Relaxed structures from a DFT study of Ta((CH3)3CNH)(NH2) adsorbed on N-terminated ε-TaN(10-11)

They can include metastable forms and reference structures, such as a clean host or a free molecule. Learned potentials proposed many of the starting structures, and made any amorphous part.

A slab (C4H12N50Ta49), relaxed in rev-vdW-DF2 with the first 56 atoms held:
115
Lattice="10.7408 0 0 0 10.4199 0 0 0 27.5" pbc="T T F"
N 3.712 1.023 6
N 9.083 3.628 6
N 3.712 6.233 6
N 9.083 8.838 6
Ta 5.541 0 6.553
Ta 0.17 2.605 6.553
Ta 5.541 5.21 6.553
Ta 0.17 7.815 6.553
Ta 2.224 0 6.961
N 7.594 0.559 6.961
Ta 7.594 2.605 6.961
N 2.224 3.164 6.961
Ta 2.224 5.21 6.961
N 7.594 5.769 6.961
Ta 7.594 7.815 6.961
N 2.224 8.374 6.961
Ta 9.648 0 7.369
Ta 4.277 2.605 7.369
Ta 9.648 5.21 7.369
Ta 4.277 7.815 7.369
N 0.735 1.023 7.922
N 6.106 3.628 7.922
N 0.735 6.233 7.922
N 6.106 8.838 7.922
N 5.292 1.023 8.447
N 10.662 3.628 8.447
N 5.292 6.233 8.447
N 10.662 8.838 8.447
Ta 7.12 0 9
Ta 1.75 2.605 9
Ta 7.12 5.21 9
Ta 1.75 7.815 9
Ta 3.803 0 9.408
N 9.174 0.559 9.408
Ta 9.174 2.605 9.408
N 3.803 3.164 9.408
Ta 3.803 5.21 9.408
N 9.174 5.769 9.408
Ta 9.174 7.815 9.408
N 3.803 8.374 9.408
Ta 0.486 0 9.816
Ta 5.857 2.605 9.816
Ta 0.486 5.21 9.816
Ta 5.857 7.815 9.816
N 2.315 1.023 10.369
N 7.685 3.628 10.369
N 2.315 6.233 10.369
N 7.685 8.838 10.369
N 6.872 1.023 10.894
N 1.501 3.628 10.894
N 6.872 6.233 10.894
N 1.501 8.838 10.894
Ta 8.7 0 11.447
Ta 3.33 2.605 11.447
Ta 8.7 5.21 11.447
Ta 3.33 7.815 11.447
N 5.379 3.154 11.848
N 0.021 5.777 11.824
N 0.018 0.562 11.858
Ta 0.02 2.602 11.861
Ta 5.385 5.197 11.853
Ta 0.017 7.811 11.856
N 5.387 8.357 11.866
Ta 5.397 10.396 11.85
Ta 2.078 0.005 12.268
Ta 7.428 2.593 12.264
Ta 2.076 5.194 12.272
Ta 7.444 7.824 12.275
N 3.918 1.014 12.789
N 9.245 3.621 12.779
N 3.897 6.224 12.814
N 9.273 8.844 12.812
N 8.424 1.012 13.343
N 8.402 6.218 13.348
N 3.045 8.814 13.333
N 3.059 3.587 13.358
Ta 10.271 5.232 13.842
Ta 10.353 0.037 13.936
Ta 4.98 2.594 13.924
Ta 4.993 7.806 13.944
Ta 6.849 5.173 14.247
Ta 6.878 -0.001 14.275
N 1.657 0.61 14.326
Ta 1.517 2.615 14.307
N 6.993 3.151 14.341
N 1.595 5.769 14.287
Ta 1.503 7.823 14.279
N 7.011 8.41 14.317
Ta 3.733 0.021 14.597
Ta 9.084 2.674 14.595
Ta 9.121 7.84 14.633
Ta 3.691 5.174 14.705
N 5.413 6.168 15.144
N 0.045 8.845 15.13
N 5.377 0.961 15.173
N 10.723 3.677 15.306
Ta 0.946 5.197 16.209
H 8.472 6.642 16.486
N 3.023 5.49 16.781
H 3.337 6.404 17.128
H 9.576 8.021 17.076
H 3.42 4.764 17.385
C 8.825 7.257 17.355
H 8.158 4.623 17.775
H 7.94 7.759 17.77
N 10.663 5.654 17.872
C 9.43 6.281 18.383
H 0.371 5.179 18.674
C 8.393 5.188 18.691
H 7.459 5.621 19.08
H 8.787 4.482 19.439
H 10.498 7.862 19.434
C 9.76 7.078 19.656
H 8.858 7.549 20.076
H 10.182 6.41 20.424

A slab (C4H12N50Ta49), relaxed in rev-vdW-DF2 with the first 56 atoms held:
115
Lattice="10.7408 0 0 0 10.4199 0 0 0 27.5" pbc="T T F"
N 3.712 1.023 6
N 9.083 3.628 6
N 3.712 6.233 6
N 9.083 8.838 6
Ta 5.541 0 6.553
Ta 0.17 2.605 6.553
Ta 5.541 5.21 6.553
Ta 0.17 7.815 6.553
Ta 2.224 0 6.961
N 7.594 0.559 6.961
Ta 7.594 2.605 6.961
N 2.224 3.164 6.961
Ta 2.224 5.21 6.961
N 7.594 5.769 6.961
Ta 7.594 7.815 6.961
N 2.224 8.374 6.961
Ta 9.648 0 7.369
Ta 4.277 2.605 7.369
Ta 9.648 5.21 7.369
Ta 4.277 7.815 7.369
N 0.735 1.023 7.922
N 6.106 3.628 7.922
N 0.735 6.233 7.922
N 6.106 8.838 7.922
N 5.292 1.023 8.447
N 10.662 3.628 8.447
N 5.292 6.233 8.447
N 10.662 8.838 8.447
Ta 7.12 0 9
Ta 1.75 2.605 9
Ta 7.12 5.21 9
Ta 1.75 7.815 9
Ta 3.803 0 9.408
N 9.174 0.559 9.408
Ta 9.174 2.605 9.408
N 3.803 3.164 9.408
Ta 3.803 5.21 9.408
N 9.174 5.769 9.408
Ta 9.174 7.815 9.408
N 3.803 8.374 9.408
Ta 0.486 0 9.816
Ta 5.857 2.605 9.816
Ta 0.486 5.21 9.816
Ta 5.857 7.815 9.816
N 2.315 1.023 10.369
N 7.685 3.628 10.369
N 2.315 6.233 10.369
N 7.685 8.838 10.369
N 6.872 1.023 10.894
N 1.501 3.628 10.894
N 6.872 6.233 10.894
N 1.501 8.838 10.894
Ta 8.7 0 11.447
Ta 3.33 2.605 11.447
Ta 8.7 5.21 11.447
Ta 3.33 7.815 11.447
Ta 0.012 7.807 11.837
N 5.391 8.385 11.809
Ta 5.382 -0.001 11.856
N 0.018 0.553 11.858
Ta 0.02 2.594 11.854
N 5.384 3.163 11.869
Ta 5.387 5.207 11.866
N 0.007 5.769 11.856
Ta 2.09 0.018 12.279
Ta 7.436 2.612 12.267
Ta 2.066 5.201 12.259
Ta 7.448 7.8 12.262
N 3.898 1.028 12.828
N 9.268 3.627 12.791
N 3.889 6.236 12.796
N 9.29 8.833 12.796
N 8.415 1.004 13.338
N 3.047 8.823 13.293
N 3.055 3.598 13.363
N 8.38 6.18 13.36
Ta 4.976 7.836 13.849
Ta 10.372 0 13.945
Ta 5 2.592 13.946
Ta 10.323 5.233 13.92
N 1.638 0.596 14.324
Ta 1.472 2.604 14.26
N 7.001 3.259 14.317
Ta 6.768 5.277 14.332
N 1.594 5.752 14.279
N 7.021 8.383 14.296
Ta 6.876 10.395 14.252
Ta 1.62 7.781 14.393
Ta 9.084 2.638 14.59
Ta 9.134 7.841 14.605
Ta 3.632 5.229 14.652
Ta 3.696 10.295 14.72
N 5.413 0.946 15.137
N 10.722 3.582 15.169
N 0.025 8.786 15.184
N 5.284 6.365 15.343
Ta 3.755 7.673 16.319
N 3.128 5.629 16.748
H 1.125 0.12 16.865
N 3.804 9.759 16.883
H 2.15 5.426 16.978
H 4.712 10.185 17.111
H 2.142 1.485 17.409
H 3.733 5.075 17.368
H 1.818 8.142 17.39
C 1.731 0.504 17.697
C 2.862 9.954 18.042
C 2.275 8.565 18.335
H 1.072 0.645 18.569
H 3.035 7.879 18.765
H 4.085 1.036 19.018
H 1.43 8.59 19.039
C 3.655 0.048 19.244
H 4.478 9.782 19.499
H 3.005 0.15 20.126

A slab (C4H12N50Ta49), relaxed in rev-vdW-DF2 with the first 56 atoms held:
115
Lattice="10.7408 0 0 0 10.4199 0 0 0 27.5" pbc="T T F"
N 3.712 1.023 6
N 9.083 3.628 6
N 3.712 6.233 6
N 9.083 8.838 6
Ta 5.541 0 6.553
Ta 0.17 2.605 6.553
Ta 5.541 5.21 6.553
Ta 0.17 7.815 6.553
Ta 2.224 0 6.961
N 7.594 0.559 6.961
Ta 7.594 2.605 6.961
N 2.224 3.164 6.961
Ta 2.224 5.21 6.961
N 7.594 5.769 6.961
Ta 7.594 7.815 6.961
N 2.224 8.374 6.961
Ta 9.648 0 7.369
Ta 4.277 2.605 7.369
Ta 9.648 5.21 7.369
Ta 4.277 7.815 7.369
N 0.735 1.023 7.922
N 6.106 3.628 7.922
N 0.735 6.233 7.922
N 6.106 8.838 7.922
N 5.292 1.023 8.447
N 10.662 3.628 8.447
N 5.292 6.233 8.447
N 10.662 8.838 8.447
Ta 7.12 0 9
Ta 1.75 2.605 9
Ta 7.12 5.21 9
Ta 1.75 7.815 9
Ta 3.803 0 9.408
N 9.174 0.559 9.408
Ta 9.174 2.605 9.408
N 3.803 3.164 9.408
Ta 3.803 5.21 9.408
N 9.174 5.769 9.408
Ta 9.174 7.815 9.408
N 3.803 8.374 9.408
Ta 0.486 0 9.816
Ta 5.857 2.605 9.816
Ta 0.486 5.21 9.816
Ta 5.857 7.815 9.816
N 2.315 1.023 10.369
N 7.685 3.628 10.369
N 2.315 6.233 10.369
N 7.685 8.838 10.369
N 6.872 1.023 10.894
N 1.501 3.628 10.894
N 6.872 6.233 10.894
N 1.501 8.838 10.894
Ta 8.7 0 11.447
Ta 3.33 2.605 11.447
Ta 8.7 5.21 11.447
Ta 3.33 7.815 11.447
Ta 0.01 7.807 11.835
N 5.39 8.383 11.817
N 0.017 0.554 11.859
Ta 0.019 2.595 11.855
N 5.384 3.161 11.866
Ta 5.387 5.205 11.863
N 0.007 5.769 11.856
Ta 5.381 10.417 11.854
Ta 2.088 0.018 12.277
Ta 7.435 2.61 12.267
Ta 2.067 5.2 12.26
Ta 7.447 7.801 12.264
N 3.897 1.028 12.818
N 9.266 3.627 12.792
N 3.893 6.233 12.799
N 9.29 8.833 12.796
N 8.412 1.001 13.341
N 3.049 8.83 13.287
N 3.055 3.599 13.361
N 8.383 6.183 13.357
Ta 10.371 0.001 13.948
Ta 4.995 2.59 13.939
Ta 10.324 5.233 13.922
Ta 4.974 7.828 13.868
N 1.634 0.6 14.327
Ta 1.47 2.606 14.261
N 6.999 3.243 14.319
Ta 6.779 5.263 14.322
N 1.596 5.75 14.277
N 7.02 8.387 14.3
Ta 6.866 10.398 14.253
Ta 1.62 7.782 14.389
Ta 9.081 2.636 14.591
Ta 9.136 7.846 14.607
Ta 3.635 5.225 14.658
Ta 3.688 10.311 14.722
N 5.396 0.948 15.14
N 10.718 3.582 15.167
N 0.027 8.79 15.183
N 5.298 6.32 15.307
Ta 3.677 7.723 16.299
N 3.126 5.671 16.744
N 3.312 9.748 16.858
H 2.279 9.834 16.89
H 2.15 5.461 16.977
H 4.206 1.909 17.295
H 5.906 0.031 17.403
H 3.741 5.148 17.381
H 2.584 1.694 18.007
C 3.652 1.447 18.124
C 3.856 10.348 18.128
H 5.504 8.913 18.222
C 5.345 10.008 18.237
H 4.003 1.885 19.072
H 2.01 9.931 19.222
H 5.756 10.39 19.183
H 3.223 8.627 19.317
C 3.089 9.722 19.301
H 3.446 10.121 20.263

A slab (C4H12N50Ta49), relaxed in rev-vdW-DF2 with the first 56 atoms held:
115
Lattice="10.7408 0 0 0 10.4199 0 0 0 27.5" pbc="T T F"
N 3.712 1.023 6
N 9.083 3.628 6
N 3.712 6.233 6
N 9.083 8.838 6
Ta 5.541 0 6.553
Ta 0.17 2.605 6.553
Ta 5.541 5.21 6.553
Ta 0.17 7.815 6.553
Ta 2.224 0 6.961
N 7.594 0.559 6.961
Ta 7.594 2.605 6.961
N 2.224 3.164 6.961
Ta 2.224 5.21 6.961
N 7.594 5.769 6.961
Ta 7.594 7.815 6.961
N 2.224 8.374 6.961
Ta 9.648 0 7.369
Ta 4.277 2.605 7.369
Ta 9.648 5.21 7.369
Ta 4.277 7.815 7.369
N 0.735 1.023 7.922
N 6.106 3.628 7.922
N 0.735 6.233 7.922
N 6.106 8.838 7.922
N 5.292 1.023 8.447
N 10.662 3.628 8.447
N 5.292 6.233 8.447
N 10.662 8.838 8.447
Ta 7.12 0 9
Ta 1.75 2.605 9
Ta 7.12 5.21 9
Ta 1.75 7.815 9
Ta 3.803 0 9.408
N 9.174 0.559 9.408
Ta 9.174 2.605 9.408
N 3.803 3.164 9.408
Ta 3.803 5.21 9.408
N 9.174 5.769 9.408
Ta 9.174 7.815 9.408
N 3.803 8.374 9.408
Ta 0.486 0 9.816
Ta 5.857 2.605 9.816
Ta 0.486 5.21 9.816
Ta 5.857 7.815 9.816
N 2.315 1.023 10.369
N 7.685 3.628 10.369
N 2.315 6.233 10.369
N 7.685 8.838 10.369
N 6.872 1.023 10.894
N 1.501 3.628 10.894
N 6.872 6.233 10.894
N 1.501 8.838 10.894
Ta 8.7 0 11.447
Ta 3.33 2.605 11.447
Ta 8.7 5.21 11.447
Ta 3.33 7.815 11.447
N 0.021 0.57 11.809
Ta 5.383 10.412 11.837
Ta 0.011 2.604 11.856
N 5.388 3.158 11.858
Ta 5.39 5.199 11.854
N 0.014 5.768 11.869
Ta 0.016 7.812 11.866
N 5.377 8.374 11.856
Ta 7.46 2.623 12.279
Ta 2.066 5.217 12.267
Ta 7.437 7.807 12.259
Ta 2.078 10.405 12.263
N 3.919 1.018 12.796
N 9.269 3.633 12.827
N 3.898 6.232 12.791
N 9.26 8.841 12.796
N 8.418 1.008 13.293
N 3.045 3.61 13.338
N 8.425 6.203 13.362
N 3.009 8.784 13.36
Ta 10.346 0.021 13.849
Ta 5.002 2.605 13.945
Ta 10.371 5.198 13.946
Ta 4.953 7.838 13.92
N 1.65 0.568 14.296
Ta 1.506 2.58 14.252
N 7.008 3.2 14.324
Ta 6.843 5.209 14.26
N 1.631 5.864 14.317
Ta 1.397 7.882 14.332
N 6.963 8.357 14.278
Ta 6.991 10.387 14.393
Ta 3.763 0.026 14.605
Ta 3.715 5.243 14.591
Ta 9.066 2.481 14.719
Ta 9.002 7.833 14.651
N 0.044 3.552 15.136
N 5.395 0.971 15.183
N 5.352 6.187 15.168
N 10.655 8.97 15.344
Ta 9.125 10.277 16.319
N 8.497 8.234 16.748
N 9.186 1.943 16.88
H 6.517 2.756 16.87
H 7.52 8.026 16.976
H 10.097 2.366 17.103
H 7.191 0.35 17.383
H 7.556 4.106 17.409
H 9.103 7.681 17.367
C 7.131 3.132 17.7
C 8.25 2.147 18.041
C 7.651 0.763 18.33
H 6.478 3.285 18.574
H 8.406 0.069 18.756
H 6.808 0.788 19.036
H 9.493 3.632 19.018
C 9.052 2.648 19.242
H 9.868 1.952 19.493
H 8.405 2.756 20.125

A slab (C4H12N50Ta49), relaxed in rev-vdW-DF2 with the first 56 atoms held:
115
Lattice="10.7408 0 0 0 10.4199 0 0 0 27.5" pbc="T T F"
N 3.712 1.023 6
N 9.083 3.628 6
N 3.712 6.233 6
N 9.083 8.838 6
Ta 5.541 0 6.553
Ta 0.17 2.605 6.553
Ta 5.541 5.21 6.553
Ta 0.17 7.815 6.553
Ta 2.224 0 6.961
N 7.594 0.559 6.961
Ta 7.594 2.605 6.961
N 2.224 3.164 6.961
Ta 2.224 5.21 6.961
N 7.594 5.769 6.961
Ta 7.594 7.815 6.961
N 2.224 8.374 6.961
Ta 9.648 0 7.369
Ta 4.277 2.605 7.369
Ta 9.648 5.21 7.369
Ta 4.277 7.815 7.369
N 0.735 1.023 7.922
N 6.106 3.628 7.922
N 0.735 6.233 7.922
N 6.106 8.838 7.922
N 5.292 1.023 8.447
N 10.662 3.628 8.447
N 5.292 6.233 8.447
N 10.662 8.838 8.447
Ta 7.12 0 9
Ta 1.75 2.605 9
Ta 7.12 5.21 9
Ta 1.75 7.815 9
Ta 3.803 0 9.408
N 9.174 0.559 9.408
Ta 9.174 2.605 9.408
N 3.803 3.164 9.408
Ta 3.803 5.21 9.408
N 9.174 5.769 9.408
Ta 9.174 7.815 9.408
N 3.803 8.374 9.408
Ta 0.486 0 9.816
Ta 5.857 2.605 9.816
Ta 0.486 5.21 9.816
Ta 5.857 7.815 9.816
N 2.315 1.023 10.369
N 7.685 3.628 10.369
N 2.315 6.233 10.369
N 7.685 8.838 10.369
N 6.872 1.023 10.894
N 1.501 3.628 10.894
N 6.872 6.233 10.894
N 1.501 8.838 10.894
Ta 8.7 0 11.447
Ta 3.33 2.605 11.447
Ta 8.7 5.21 11.447
Ta 3.33 7.815 11.447
N 0.009 0.548 11.847
N 5.393 3.17 11.826
Ta 0.016 2.591 11.852
Ta 5.388 5.204 11.854
N 0.013 5.752 11.863
Ta 0.027 7.79 11.851
N 5.388 8.378 11.86
Ta 5.392 10.418 11.863
Ta 7.448 2.588 12.274
Ta 2.068 5.217 12.271
Ta 7.447 7.819 12.27
Ta 2.058 10.409 12.263
N 3.875 1.019 12.778
N 9.268 3.619 12.81
N 3.903 6.236 12.809
N 9.288 8.827 12.789
N 3.032 3.615 13.345
N 8.409 6.208 13.337
N 3.053 8.826 13.342
N 8.429 0.979 13.359
Ta 4.902 2.63 13.849
Ta 10.359 5.201 13.941
Ta 4.978 7.855 13.94
Ta 10.355 10.409 13.922
Ta 1.484 2.573 14.249
Ta 6.885 0.01 14.315
N 1.625 0.55 14.339
N 6.972 3.166 14.295
Ta 6.863 5.219 14.277
N 1.64 5.799 14.321
Ta 1.51 7.811 14.275
N 7.027 8.426 14.331
Ta 3.71 0.068 14.59
Ta 3.739 5.25 14.616
Ta 9.105 7.837 14.598
Ta 9.075 2.563 14.699
N 0.045 3.567 15.141
N 5.4 6.238 15.141
N 0.009 8.776 15.17
N 5.34 1.077 15.326
Ta 6.341 2.54 16.226
N 8.418 2.85 16.765
H 3.909 5.06 17.02
H 8.71 3.78 17.091
H 8.807 2.155 17.41
H 2.779 3.853 17.741
H 6.224 5.296 17.735
N 5.25 2.786 17.894
C 3.558 4.595 17.968
H 4.666 1.968 18.108
H 3.123 5.405 18.572
C 4.778 3.951 18.663
C 5.914 4.977 18.745
H 6.783 4.546 19.265
H 5.59 5.877 19.29
H 3.541 2.775 20.023
C 4.371 3.498 20.071
H 5.223 3.016 20.573
H 4.042 4.352 20.681
